Relaxed structures: TiNBr on WSi2N4

In the stack, the two sheets are strained by up to about 3% to share a cell.

The stack (Br18N82Si32Ti18W16), relaxed in r2SCAN+rVV10:
166
Lattice="10.0467 0 0 0 11.6717 0 0 0 29.8262" pbc="T T F"
N 1.672 0 7.007
N 6.695 0 7.007
N 4.184 1.459 7.007
N 9.207 1.459 7.007
N 1.672 2.918 7.008
N 6.695 2.918 7.008
N 4.184 4.377 7.007
N 9.207 4.377 7.007
N 1.672 5.836 7.007
N 6.695 5.836 7.007
N 4.184 7.295 7.008
N 9.207 7.295 7.007
N 1.672 8.754 7.008
N 6.695 8.754 7.008
N 4.184 10.213 7.007
N 9.207 10.213 7.007
Si 3.349 0 7.495
Si 8.373 0 7.495
Si 0.838 1.459 7.496
Si 5.861 1.459 7.496
Si 3.35 2.918 7.495
Si 8.373 2.918 7.495
Si 0.838 4.377 7.496
Si 5.861 4.377 7.496
Si 3.349 5.836 7.495
Si 8.373 5.836 7.495
Si 0.838 7.295 7.496
Si 5.861 7.295 7.496
Si 3.35 8.754 7.495
Si 8.373 8.754 7.495
Si 0.838 10.213 7.496
Si 5.861 10.213 7.496
N 3.351 0 9.232
N 8.374 0 9.232
N 0.839 1.459 9.232
N 5.862 1.459 9.233
N 3.351 2.918 9.232
N 8.374 2.918 9.232
N 0.839 4.377 9.232
N 5.862 4.377 9.233
N 3.351 5.836 9.232
N 8.374 5.836 9.232
N 0.839 7.295 9.232
N 5.862 7.295 9.233
N 3.351 8.754 9.232
N 8.374 8.754 9.232
N 0.839 10.213 9.232
N 5.862 10.213 9.233
W 0.002 0 10.484
W 5.026 0 10.485
W 2.515 1.459 10.485
W 7.538 1.459 10.485
W 0.003 2.918 10.485
W 5.026 2.918 10.485
W 2.515 4.377 10.485
W 7.538 4.377 10.485
W 0.003 5.836 10.485
W 5.026 5.836 10.485
W 2.515 7.295 10.485
W 7.538 7.295 10.485
W 0.002 8.754 10.485
W 5.026 8.754 10.485
W 2.515 10.213 10.485
W 7.538 10.213 10.485
N 3.351 0 11.737
N 8.374 0 11.738
N 0.838 1.459 11.736
N 5.862 1.459 11.739
N 3.35 2.918 11.737
N 8.373 2.918 11.737
N 0.839 4.377 11.737
N 5.862 4.377 11.739
N 3.35 5.836 11.737
N 8.373 5.836 11.737
N 0.839 7.295 11.737
N 5.862 7.295 11.739
N 3.351 8.754 11.737
N 8.374 8.754 11.738
N 0.838 10.213 11.736
N 5.862 10.213 11.739
Si 3.349 0 13.477
Si 8.373 0 13.478
Si 0.837 1.459 13.475
Si 5.861 1.459 13.479
Si 3.348 2.918 13.477
Si 8.373 2.918 13.477
Si 0.838 4.377 13.476
Si 5.861 4.377 13.48
Si 3.348 5.836 13.477
Si 8.373 5.836 13.476
Si 0.838 7.295 13.476
Si 5.861 7.295 13.48
Si 3.349 8.754 13.477
Si 8.373 8.754 13.477
Si 0.837 10.213 13.475
Si 5.861 10.213 13.479
N 1.671 0 13.951
N 6.696 0 13.959
N 4.182 1.459 13.961
N 9.208 1.46 13.959
N 1.671 2.917 13.957
N 6.696 2.918 13.962
N 4.182 4.377 13.958
N 9.208 4.377 13.953
N 1.671 5.836 13.96
N 6.696 5.836 13.963
N 4.182 7.295 13.959
N 9.208 7.294 13.955
N 1.671 8.755 13.955
N 6.696 8.754 13.961
N 4.182 10.213 13.962
N 9.207 10.212 13.96
Br 1.987 0.171 17.34
Br 5.333 0.17 17.336
Br 8.68 0.169 17.337
Br 1.986 4.062 17.337
Br 5.336 4.06 17.337
Br 8.68 4.06 17.339
Br 1.986 7.949 17.338
Br 5.335 7.952 17.336
Br 8.68 7.952 17.338
Ti 0.309 0.17 19.325
Ti 3.657 0.17 19.325
Ti 7.006 0.17 19.324
Ti 0.309 4.061 19.325
Ti 3.658 4.061 19.324
Ti 7.007 4.061 19.325
Ti 0.309 7.951 19.325
Ti 3.658 7.95 19.325
Ti 7.007 7.951 19.325
N 0.31 2.115 19.742
N 3.659 2.115 19.742
N 7.008 2.115 19.742
N 0.309 6.006 19.742
N 3.658 6.006 19.743
N 7.007 6.006 19.743
N 0.31 9.896 19.742
N 3.659 9.896 19.742
N 7.008 9.896 19.742
N 1.984 0.17 20.43
N 5.334 0.17 20.429
N 8.682 0.17 20.429
N 1.985 4.06 20.429
N 5.333 4.06 20.429
N 8.683 4.06 20.429
N 1.985 7.951 20.43
N 5.333 7.951 20.43
N 8.683 7.951 20.43
Ti 1.983 2.115 20.85
Ti 5.332 2.115 20.85
Ti 8.681 2.115 20.85
Ti 1.983 6.006 20.85
Ti 5.332 6.006 20.85
Ti 8.681 6.006 20.85
Ti 1.983 9.897 20.85
Ti 5.332 9.897 20.85
Ti 8.681 9.897 20.85
Br 0.31 2.115 22.832
Br 3.658 2.115 22.832
Br 7.007 2.115 22.832
Br 0.31 6.005 22.832
Br 3.659 6.006 22.832
Br 7.007 6.006 22.832
Br 0.309 9.897 22.832
Br 3.658 9.897 22.832
Br 7.007 9.897 22.832
